Relaxed crystal structures

InRuO3 (P6322), relaxed in r2SCAN:
{"group": "P6_322", "cell": {"a": 5.288, "c": 4.96}, "sites": [["In", "2c", "1/3", "2/3", 0.25], ["Ru", "2b", 0, 0, 0.25], ["O", "6g", 0.689, 0, 0]]}

InRuO3 (Pnma), relaxed in r2SCAN:
{"group": "Pnma", "cell": {"a": 5.396, "b": 7.742, "c": 5.328}, "sites": [["In", "4c", 0.0576, 0.25, 0.9861], ["Ru", "4b", 0, 0, 0.5], ["O", "4c", 0.427, 0.25, 0.1324], ["O", "8d", 0.3137, 0.0707, 0.6882]]}

InRuO3 (P-1), relaxed in r2SCAN:
{"group": "P-1", "cell": {"a": 5.756, "b": 5.739, "c": 5.813, "alpha": 54.9, "beta": 55.08, "gamma": 53.23}, "sites": [["In", "2i", 0.3624, 0.3633, 0.3564], ["Ru", "2i", 0.1609, 0.1615, 0.1509], ["O", "2i", 0.5553, 0.9529, 0.2382], ["O", "2i", 0.2322, 0.5608, 0.9573], ["O", "2i", 0.9539, 0.2263, 0.5504]]}

InRuO3 (P-1), no spin, relaxed in r2SCAN:
{"group": "P-1", "cell": {"a": 5.637, "b": 5.839, "c": 5.816, "alpha": 56.35, "beta": 53.79, "gamma": 52.73}, "sites": [["In", "2i", 0.3674, 0.3626, 0.3544], ["Ru", "2i", 0.1865, 0.1453, 0.1447], ["O", "2i", 0.5721, 0.9548, 0.243], ["O", "2i", 0.2221, 0.554, 0.9568], ["O", "2i", 0.9465, 0.2319, 0.5419]]}

InRuO3 (R3c), relaxed in r2SCAN:
{"group": "R3c", "cell": {"a": 5.386, "c": 13.82}, "sites": [["In", "6a", 0, 0, 0.293], ["Ru", "6a", 0, 0, 0.0061], ["O", "18b", 0.0478, 0.3541, 0.0787]]}

InRuO3 (P21/c), relaxed in r2SCAN:
{"group": "P2_1/n", "cell": {"a": 5.362, "b": 5.498, "c": 7.705, "beta": 89.89}, "sites": [["Ru", "4e", 0.7521, 0.0328, 0.1044], ["In", "4e", 0.7493, 0.4725, 0.8788], ["O", "4e", 0.603, 0.1086, 0.8614], ["O", "4e", 0.6153, 0.3809, 0.1627], ["O", "4e", 0.0511, 0.2393, 0.0073]]}

InRuO3 (Cmcm), relaxed in r2SCAN:
{"group": "Cmcm", "cell": {"a": 3.17, "b": 9.61, "c": 7.064}, "sites": [["In", "4c", 0, 0.2465, 0.25], ["Ru", "4a", 0, 0, 0], ["O", "4c", 0, 0.9052, 0.25], ["O", "8f", 0, 0.6364, 0.4505]]}

InRuO3 (P31c), relaxed in r2SCAN:
{"group": "P31c", "cell": {"a": 5.406, "c": 9.223}, "sites": [["Ru", "2b", "1/3", "2/3", 0.118], ["Ru", "2b", "1/3", "2/3", 0.3806], ["In", "2b", "1/3", "2/3", 0.6887], ["In", "2a", 0, 0, 0.4054], ["O", "6c", 0.659, 0.6991, 0.2571], ["O", "6c", 0.0176, 0.6517, 0.5108]]}

InRuO3 (R32), relaxed in r2SCAN:
{"group": "R32", "cell": {"a": 5.464, "c": 13.459}, "sites": [["Ru", "6c", 0, 0, 0.0935], ["In", "6c", 0, 0, 0.3934], ["O", "9d", 0.2978, 0, 0], ["O", "9e", 0.6785, 0, 0.5]]}

InRuO3 (C2/c), relaxed in r2SCAN:
{"group": "C2/c", "cell": {"a": 9.685, "b": 5.347, "c": 9.29, "beta": 91.85}, "sites": [["Ru", "8f", -0.0023, 0.1496, 0.1159], ["In", "8f", 0.3341, 0.1302, 0.1438], ["O", "4e", 0, 0.8459, 0.25], ["O", "8f", 0.8452, 0.2836, 0.2509], ["O", "4b", 0, 0.5, 0], ["O", "8f", 0.1571, 0.0404, -0.0041]]}

InRuO3 (P63), relaxed in r2SCAN:
{"group": "P6_3", "cell": {"a": 5.405, "c": 13.781}, "sites": [["Ru", "2b", "1/3", "2/3", 0.9072], ["Ru", "2b", "1/3", "2/3", 0.0827], ["Ru", "2a", 0, 0, 0.2382], ["In", "2b", "1/3", "2/3", 0.5993], ["In", "2b", "1/3", "2/3", 0.2922], ["In", "2a", 0, 0, 0.4521], ["O", "6c", 0.6263, 0.6316, -0.0011], ["O", "6c", 0.0338, 0.6806, 0.1691], ["O", "6c", 0.3099, 0.0255, 0.3354]]}

InRuO3 (R32), relaxed in r2SCAN:
{"group": "R32", "cell": {"a": 5.372, "c": 28.449}, "sites": [["Ru", "6c", 0, 0, 0.0415], ["Ru", "6c", 0, 0, 0.45], ["In", "6c", 0, 0, 0.1386], ["In", "6c", 0, 0, 0.2918], ["O", "9d", 0.3153, 0, 0], ["O", "9e", 0.2869, 0, 0.5], ["O", "18f", 0.69, 1.0029, 0.0843]]}

InGaRu2O6 (R32), relaxed in r2SCAN:
{"group": "R32", "cell": {"a": 5.23, "c": 27.816}, "sites": [["Ru", "6c", 0, 0, 0.0427], ["Ru", "6c", 0, 0, 0.4559], ["Ga", "6c", 0, 0, 0.1392], ["In", "6c", 0, 0, 0.2883], ["O", "9d", 0.3209, 0, 0], ["O", "9e", 0.3247, 0, 0.5], ["O", "18f", 0.6974, 1.0027, 0.0892]]}

InRuO3 (P31c), relaxed in r2SCAN+rVV10:
{"group": "P31c", "cell": {"a": 5.396, "c": 9.17}, "sites": [["Ru", "2b", "1/3", "2/3", 0.118], ["Ru", "2b", "1/3", "2/3", 0.3814], ["In", "2b", "1/3", "2/3", 0.691], ["In", "2a", 0, 0, 0.4065], ["O", "6c", 0.6602, 0.7004, 0.2573], ["O", "6c", 0.0173, 0.6514, 0.5113]]}

InRuO3 (Pnma), relaxed in r2SCAN+rVV10:
{"group": "Pnma", "cell": {"a": 5.387, "b": 7.704, "c": 5.317}, "sites": [["In", "4c", 0.058, 0.25, 0.9862], ["Ru", "4b", 0, 0, 0.5], ["O", "4c", 0.4269, 0.25, 0.1328], ["O", "8d", 0.3136, 0.0703, 0.6876]]}

InRuO3 (P2/c), relaxed in r2SCAN:
{"group": "P2/c", "cell": {"a": 30.935, "b": 5.372, "c": 5.489, "beta": 94.14}, "sites": [["In", "4g", 0.0312, 0.2453, 0.4829], ["In", "4g", 0.1018, 0.2564, 0.0103], ["In", "4g", 0.1637, 0.2499, 0.5941], ["In", "4g", 0.2353, 0.2464, 0.119], ["Ru", "4g", 0.2913, 0.2493, 0.5796], ["Ru", "4g", 0.358, 0.2557, 0.3446], ["Ru", "4g", 0.4077, 0.2509, 0.7691], ["Ru", "4g", 0.4752, 0.2482, 0.5362], ["O", "2e", 0, 0.9549, 0.25], ["O", "2f", 0.5, 0.0628, 0.25], ["O", "4g", 0.0407, 0.3884, 0.1201], ["O", "4g", 0.093, 0.112, 0.6394], ["O", "4g", 0.134, 0.4546, 0.3022], ["O", "4g", 0.174, 0.1148, 0.9657], ["O", "4g", 0.2269, 0.3783, 0.4961], ["O", "4g", 0.2666, 0.047, 0.85], ["O", "4g", 0.3007, 0.4152, 0.2494], ["O", "4g", 0.3483, 0.0911, 0.6818], ["O", "4g", 0.3828, 0.437, 0.056], ["O", "4g", 0.4177, 0.0931, 0.4275], ["O", "4g", 0.4651, 0.4071, 0.8768]]}
